Relaxed structures: P21/m NbSe3(001) on Pm-3m CoGa(111)

2 cells of NbSe3(001) on 5 of CoGa(111), with [010] along [1-21]; the film is strained by −0.6% and −0.7% in the plane and +0.8% along its normal. The learned potential PET-MAD placed the film on the substrate, for up to three pairs of terminations. DFT then relaxed up to 6 Å on each side of the interface, with the rest of the substrate held and the rest of the film rigid, and the same atoms of each slab alone.

The interface (40 Co, 40 Ga, 12 Nb and 36 Se atoms), relaxed in r2SCAN+rVV10:
128
Lattice="0 6.9462 0 -10.026 -3.4731 0 0 0 40.32" pbc="T T F"
Ga -8.019 -0.002 6.936
Ga -4.009 -0.002 6.936
Ga -10.025 3.471 6.936
Ga -6.014 3.471 6.936
Ga -2.004 3.471 6.936
Co -6.016 -1.16 7.802
Co -8.021 2.313 7.802
Co -4.011 2.313 7.802
Co 0 2.313 7.802
Co -2.006 5.786 7.802
Ga -8.021 -2.317 8.456
Ga -6.016 1.157 8.456
Ga -2.006 1.157 8.456
Ga -4.011 4.63 8.456
Ga -0.001 4.63 8.456
Co -8.022 -0.001 9.421
Co -4.012 -0.001 9.421
Co -6.017 3.472 9.421
Co -2.006 3.472 9.421
Co -0.001 6.945 9.421
Ga -6.016 -1.159 10.18
Ga -8.021 2.315 10.18
Ga -4.011 2.315 10.18
Ga -0.001 2.315 10.18
Ga -2.006 5.788 10.18
Co -8.022 -2.316 11.011
Co -6.016 1.157 11.011
Co -2.006 1.157 11.011
Co -4.011 4.63 11.011
Co -0.001 4.63 11.011
Ga -8.021 0 11.824
Ga -4.011 0 11.824
Ga 0 0 11.824
Ga -6.016 3.473 11.824
Ga -2.005 3.473 11.824
Co -6.016 -1.158 12.628
Co -8.021 2.315 12.628
Co -4.01 2.315 12.628
Co 0 2.315 12.628
Co -2.005 5.788 12.628
Ga -8.021 -2.315 13.447
Ga -6.016 1.158 13.447
Ga -2.005 1.158 13.447
Ga -4.01 4.631 13.447
Ga 0 4.631 13.447
Co -6.014 3.473 14.236
Co -8.025 -0.002 14.264
Co -4.003 -0.001 14.267
Co -10.023 3.472 14.274
Co -2.005 3.473 14.266
Ga -6.013 -1.154 15.086
Ga -8.025 2.31 15.095
Ga -4.002 2.309 15.097
Ga -0.004 2.317 15.094
Ga -1.997 5.793 15.099
Co -8.029 -2.305 15.869
Co -6.015 1.146 15.867
Co -1.988 1.147 15.896
Co -3.998 4.642 15.868
Co -0.008 4.627 15.886
Ga -6.016 3.465 16.622
Ga -2.016 3.464 16.732
Ga -8.019 0.011 16.751
Ga -4 0.019 16.762
Ga -10.004 3.468 16.776
Co -10.012 -1.142 17.509
Co -6.008 -1.122 17.49
Co -8.024 2.298 17.506
Co -4.012 2.31 17.508
Co -2.007 5.793 17.52
Ga -7.925 -2.303 18.39
Ga -6.032 1.138 18.448
Ga -1.863 1.143 18.431
Ga -0.079 4.641 18.428
Ga -4.123 4.651 18.374
Co -6.029 3.421 18.905
Co -2.131 3.577 19.105
Co -9.86 -3.371 19.219
Co -8.143 -0.024 19.157
Co -3.91 0.073 19.17
Se -3.007 1.929 20.603
Se -2.899 5.297 20.62
Se -9.318 -1.606 20.794
Se -6.47 0.082 20.926
Se -9.335 1.918 20.867
Se -6.423 3.56 21.036
Nb -1.166 0.151 21.69
Nb -1.215 3.613 21.686
Nb -7.249 -1.643 22.815
Nb -7.226 1.819 22.827
Se -5.292 3.569 23.329
Se -5.332 0.09 23.407
Se -2.033 1.872 23.432
Se -2.039 5.365 23.432
Se -9.12 0.106 23.55
Se -9.116 3.578 23.585
Se -7.273 -1.636 25.592
Se -7.273 1.838 25.592
Se -4.401 0.084 25.906
Se -1.047 1.855 25.906
Se -4.401 3.557 25.906
Se -1.047 5.328 25.906
Nb -9.108 0.108 26.352
Nb -9.108 3.582 26.352
Nb -5.265 -1.646 27.671
Nb -5.265 1.827 27.671
Se -10 -1.622 28.125
Se -10 1.851 28.125
Se -7.161 0.091 28.295
Se -7.161 3.564 28.295
Se -3.558 0.068 28.729
Se -3.558 3.541 28.729
Se -5.469 -1.659 30.542
Se -5.469 1.814 30.542
Se -8.438 0.086 30.773
Se -8.438 3.559 30.773
Se -1.784 1.809 31.043
Se -1.784 5.282 31.043
Nb -3.746 0.075 31.451
Nb -3.746 3.549 31.451
Nb -7.323 -1.656 32.415
Nb -7.323 1.817 32.415
Se -9.101 0.081 33.222
Se -2.72 1.813 33.178
Se -9.101 3.554 33.222
Se -2.72 5.286 33.178
Se -5.653 0.085 33.455
Se -5.653 3.558 33.455

The strained slab of P21/m NbSe3(001) alone (12 Nb and 36 Se atoms), relaxed in r2SCAN+rVV10:
48
Lattice="0 6.9462 0 -10.026 -3.4731 0 0 0 26.88" pbc="T T F"
Se -2.442 1.853 6.872
Se -2.442 5.326 6.872
Se -9.304 -1.621 7.47
Se -9.304 1.852 7.47
Se -6.452 0.115 7.615
Se -6.452 3.589 7.616
Nb -1.138 0.117 8.241
Nb -1.138 3.59 8.241
Nb -7.347 -1.623 9.389
Nb -7.347 1.85 9.389
Se -5.365 0.112 9.763
Se -5.365 3.585 9.763
Se -2.045 1.854 9.992
Se -2.045 5.328 9.992
Se -9.153 0.115 10.207
Se -9.153 3.588 10.207
Se -7.272 -1.627 12.165
Se -7.272 1.846 12.165
Se -4.401 0.092 12.48
Se -1.047 1.863 12.479
Se -4.401 3.566 12.48
Se -1.047 5.337 12.479
Nb -9.107 0.117 12.926
Nb -9.107 3.59 12.926
Nb -5.265 -1.637 14.244
Nb -5.265 1.836 14.244
Se -9.999 -1.614 14.699
Se -9.999 1.859 14.699
Se -7.161 0.099 14.868
Se -7.161 3.572 14.868
Se -3.557 0.076 15.303
Se -3.557 3.549 15.303
Se -5.469 -1.651 17.115
Se -5.469 1.822 17.115
Se -8.438 0.094 17.347
Se -8.438 3.567 17.347
Se -1.783 1.818 17.616
Se -1.783 5.291 17.616
Nb -3.745 0.084 18.025
Nb -3.745 3.557 18.025
Nb -7.322 -1.648 18.988
Nb -7.322 1.826 18.988
Se -9.101 0.089 19.796
Se -2.719 1.822 19.752
Se -9.101 3.563 19.796
Se -2.719 5.295 19.752
Se -5.652 0.094 20.029
Se -5.652 3.567 20.029

The interface (40 Co, 40 Ga, 12 Nb and 36 Se atoms), relaxed in r2SCAN+rVV10:
128
Lattice="0 6.9462 0 -10.026 -3.4731 0 0 0 40.32" pbc="T T F"
Ga -8.019 -0.002 6.654
Ga -4.009 -0.002 6.654
Ga -10.025 3.471 6.654
Ga -6.014 3.471 6.654
Ga -2.004 3.471 6.654
Co -6.016 -1.16 7.52
Co -8.021 2.313 7.52
Co -4.011 2.313 7.52
Co 0 2.313 7.52
Co -2.006 5.786 7.52
Ga -8.021 -2.317 8.174
Ga -6.016 1.157 8.174
Ga -2.006 1.157 8.174
Ga -4.011 4.63 8.174
Ga -0.001 4.63 8.174
Co -8.022 -0.001 9.139
Co -4.012 -0.001 9.139
Co -6.017 3.472 9.139
Co -2.006 3.472 9.139
Co -0.001 6.945 9.139
Ga -6.016 -1.159 9.898
Ga -8.021 2.315 9.898
Ga -4.011 2.315 9.898
Ga -0.001 2.315 9.898
Ga -2.006 5.788 9.898
Co -8.022 -2.316 10.729
Co -6.016 1.157 10.729
Co -2.006 1.157 10.729
Co -4.011 4.63 10.729
Co -0.001 4.63 10.729
Ga -8.021 0 11.542
Ga -4.011 0 11.542
Ga 0 0 11.542
Ga -6.016 3.473 11.542
Ga -2.005 3.473 11.542
Co -6.016 -1.158 12.346
Co -8.021 2.315 12.346
Co -4.01 2.315 12.346
Co 0 2.315 12.346
Co -2.005 5.788 12.346
Ga -8.021 -2.315 13.165
Ga -6.016 1.158 13.165
Ga -2.005 1.158 13.165
Ga -4.01 4.631 13.165
Ga 0 4.631 13.165
Co -8.022 -0.001 13.951
Co -4.013 -0.002 13.993
Co -0.004 -0.001 13.985
Co -6.008 3.473 13.985
Co -2.006 3.474 13.986
Ga -6.008 -1.161 14.815
Ga -8.019 2.318 14.803
Ga -4.005 2.316 14.817
Ga -0.008 2.309 14.818
Ga -2.013 5.792 14.819
Co -8.015 -2.33 15.585
Co -2.021 1.144 15.611
Co -6.005 1.167 15.593
Co -4.001 4.628 15.609
Co -0.012 4.646 15.586
Ga -8.02 -0.007 16.33
Ga -4.029 -0.003 16.506
Ga -0.006 0.02 16.477
Ga -6.01 3.483 16.48
Ga -1.992 3.46 16.459
Co -6.012 -1.169 17.232
Co -8.022 2.345 17.208
Co -4.022 2.327 17.236
Co -0.001 2.314 17.23
Co -1.997 5.79 17.246
Ga -8.003 -2.322 18.144
Ga -2.138 1.131 18.147
Ga -9.934 1.178 18.093
Ga -6.113 1.178 18.121
Ga -3.911 4.641 18.139
Co -8.027 -0.041 18.607
Co -1.895 3.554 18.848
Co -0.065 0.066 18.872
Co -5.878 3.49 18.91
Co -4.187 0.104 18.969
Se -1.029 1.864 20.329
Se -1.152 5.306 20.33
Se -4.784 -1.583 20.539
Se -4.786 1.88 20.487
Se -7.623 3.55 20.547
Se -7.678 0.095 20.725
Nb -2.848 3.645 21.424
Nb -2.896 0.14 21.469
Nb -6.862 -1.685 22.478
Nb -6.831 1.854 22.476
Se -8.733 0.09 23.017
Se -1.987 1.913 23.098
Se -1.955 5.401 23.11
Se -8.666 3.555 23.174
Se -4.985 3.583 23.243
Se -5.016 0.098 23.285
Se -6.993 -1.65 25.273
Se -6.993 1.823 25.273
Se -3.396 1.84 25.708
Se -3.396 5.313 25.708
Se -0.556 0.131 25.876
Se -0.556 3.604 25.876
Nb -5.293 0.114 26.335
Nb -5.293 3.587 26.335
Nb -1.452 1.86 27.649
Nb -1.452 5.333 27.649
Se -6.159 -1.637 28.101
Se -9.516 0.138 28.095
Se -6.159 1.836 28.101
Se -9.516 3.611 28.095
Se -3.287 0.109 28.411
Se -3.287 3.582 28.411
Se -1.404 1.857 30.369
Se -1.404 5.33 30.369
Se -8.479 0.127 30.581
Se -8.479 3.6 30.581
Se -5.187 -1.616 30.791
Se -5.187 1.857 30.791
Nb -3.216 0.122 31.174
Nb -3.216 3.595 31.174
Nb -9.398 -1.609 32.314
Nb -9.398 1.864 32.314
Se -4.104 1.859 32.949
Se -4.104 5.332 32.949
Se -1.243 0.121 33.091
Se -1.243 3.595 33.091
Se -8.151 0.132 33.722
Se -8.151 3.605 33.722

The strained slab of P21/m NbSe3(001) alone (12 Nb and 36 Se atoms), relaxed in r2SCAN+rVV10:
48
Lattice="0 6.9462 0 -10.026 -3.4731 0 0 0 26.88" pbc="T T F"
Se -4.889 -1.625 6.889
Se -4.886 1.848 6.891
Se -7.844 0.102 7.133
Se -1.456 1.848 7.082
Se -7.845 3.575 7.133
Se -1.449 5.321 7.086
Nb -3.221 0.108 7.926
Nb -3.221 3.589 7.926
Nb -6.806 -1.635 8.863
Nb -6.806 1.839 8.862
Se -8.778 0.103 9.261
Se -8.779 3.576 9.26
Se -2.112 1.85 9.561
Se -2.107 5.323 9.565
Se -5.092 0.102 9.798
Se -5.092 3.576 9.798
Se -6.996 -1.637 11.589
Se -6.996 1.836 11.589
Se -3.399 1.853 12.024
Se -3.399 5.326 12.024
Se -0.559 0.144 12.191
Se -0.559 3.617 12.191
Nb -5.296 0.127 12.651
Nb -5.296 3.6 12.651
Nb -1.455 1.874 13.964
Nb -1.455 5.347 13.964
Se -6.162 -1.623 14.417
Se -9.519 0.152 14.411
Se -6.162 1.85 14.417
Se -9.519 3.625 14.411
Se -3.29 0.122 14.726
Se -3.29 3.595 14.726
Se -1.407 1.871 16.685
Se -1.407 5.344 16.685
Se -8.482 0.141 16.897
Se -8.482 3.614 16.897
Se -5.19 -1.603 17.106
Se -5.19 1.871 17.106
Nb -3.22 0.135 17.49
Nb -3.22 3.608 17.49
Nb -9.402 -1.596 18.63
Nb -9.402 1.877 18.63
Se -4.107 1.872 19.265
Se -4.107 5.345 19.265
Se -1.246 0.135 19.407
Se -1.246 3.608 19.407
Se -8.154 0.145 20.038
Se -8.154 3.618 20.038

The interface (40 Co, 40 Ga, 12 Nb and 36 Se atoms), relaxed in r2SCAN+rVV10:
128
Lattice="0 6.9462 0 -10.026 -3.4731 0 0 0 40.32" pbc="T T F"
Co -8.025 -2.316 6.839
Co -6.02 1.157 6.839
Co -2.009 1.157 6.839
Co -4.014 4.63 6.839
Co -0.004 4.63 6.839
Ga -8.023 -0.001 7.3
Ga -4.013 -0.001 7.3
Ga -0.002 -0.001 7.3
Ga -6.018 3.472 7.3
Ga -2.008 3.472 7.3
Co -6.017 -1.16 8.25
Co -8.023 2.313 8.25
Co -4.012 2.313 8.25
Co -0.002 2.313 8.25
Co -2.007 5.786 8.25
Ga -8.022 -2.317 9.101
Ga -6.017 1.156 9.101
Ga -2.006 1.156 9.101
Ga -4.011 4.629 9.101
Ga -0.001 4.629 9.101
Co -8.021 -0.001 9.908
Co -4.011 -0.001 9.908
Co -6.016 3.472 9.908
Co -2.006 3.472 9.908
Co -0.001 6.945 9.908
Ga -6.016 -1.159 10.675
Ga -8.021 2.315 10.675
Ga -4.011 2.315 10.675
Ga -0.001 2.315 10.675
Ga -2.006 5.788 10.675
Co -8.021 -2.316 11.532
Co -6.016 1.157 11.532
Co -2.006 1.157 11.532
Co -4.011 4.63 11.532
Co 0 4.63 11.532
Ga -8.021 0 12.322
Ga -4.01 0 12.322
Ga 0 0 12.322
Ga -6.016 3.473 12.322
Ga -2.005 3.473 12.322
Co -6.016 -1.158 13.14
Co -8.021 2.315 13.14
Co -4.01 2.315 13.14
Co 0 2.315 13.14
Co -2.005 5.788 13.14
Ga -8.013 -2.318 13.951
Ga -6.002 1.155 13.98
Ga -2.017 1.157 13.971
Ga -4.01 4.638 13.993
Ga -0.01 4.634 13.955
Co -8.008 -0.007 14.751
Co -4.008 -0.007 14.803
Co -0.012 0.003 14.772
Co -5.998 3.482 14.788
Co -2.022 3.486 14.789
Ga -8.011 2.309 15.52
Ga -0.006 2.317 15.533
Ga -4.018 2.321 15.618
Ga -5.994 -1.159 15.655
Ga -2.019 5.799 15.651
Co -8 -2.322 16.343
Co -6.004 1.149 16.425
Co -2.02 1.166 16.4
Co -0.016 4.646 16.353
Co -4.008 4.644 16.488
Ga -8.021 -0.033 17.218
Ga -0.021 0.021 17.308
Ga -1.98 3.507 17.327
Ga -4.016 0.009 17.39
Ga -6.02 3.468 17.362
Co -9.994 -1.135 17.836
Co -8.084 2.349 17.805
Co -3.979 2.314 18.006
Co -1.945 5.849 18.143
Co -6.031 -1.135 18.159
Ga -8.082 -2.35 18.806
Ga -9.878 1.099 18.814
Ga -1.9 1.295 18.842
Ga -6.489 1.138 18.902
Ga -3.869 4.55 18.94
Se -4.784 2.106 20.279
Se -5.45 -1.236 20.552
Se -1.927 5.699 20.586
Se -8.855 0.476 21.112
Se -1.791 2.209 21.137
Se -8.925 -2.981 21.173
Nb -3.632 0.329 21.826
Nb -3.691 4.055 21.76
Nb -9.69 2.16 22.946
Nb -9.769 -1.244 22.967
Se -4.581 2.212 23.406
Se -4.6 -1.275 23.529
Se -7.784 0.448 23.523
Se -7.803 3.947 23.478
Se -1.567 0.419 23.686
Se -1.601 3.98 23.656
Se -9.799 -1.283 25.684
Se -9.799 2.19 25.684
Se -6.927 0.436 25.998
Se -3.573 2.207 25.998
Se -6.927 3.909 25.998
Se -3.573 5.68 25.998
Nb -1.607 0.461 26.444
Nb -1.607 3.934 26.444
Nb -7.791 -1.294 27.763
Nb -7.791 2.18 27.763
Se -2.499 2.203 28.217
Se -2.499 5.676 28.217
Se -9.687 -3.03 28.387
Se -9.687 0.443 28.387
Se -6.084 0.42 28.821
Se -6.084 3.893 28.821
Se -7.995 -1.307 30.634
Se -7.995 2.166 30.634
Se -0.938 0.438 30.866
Se -0.938 3.911 30.866
Se -4.309 -1.312 31.135
Se -4.309 2.162 31.135
Nb -6.272 0.428 31.544
Nb -6.272 3.901 31.544
Nb -9.849 -1.304 32.507
Nb -9.849 2.169 32.507
Se -5.245 -1.308 33.27
Se -1.601 0.433 33.314
Se -5.245 2.165 33.27
Se -1.601 3.906 33.314
Se -8.179 0.438 33.548
Se -8.179 3.911 33.548
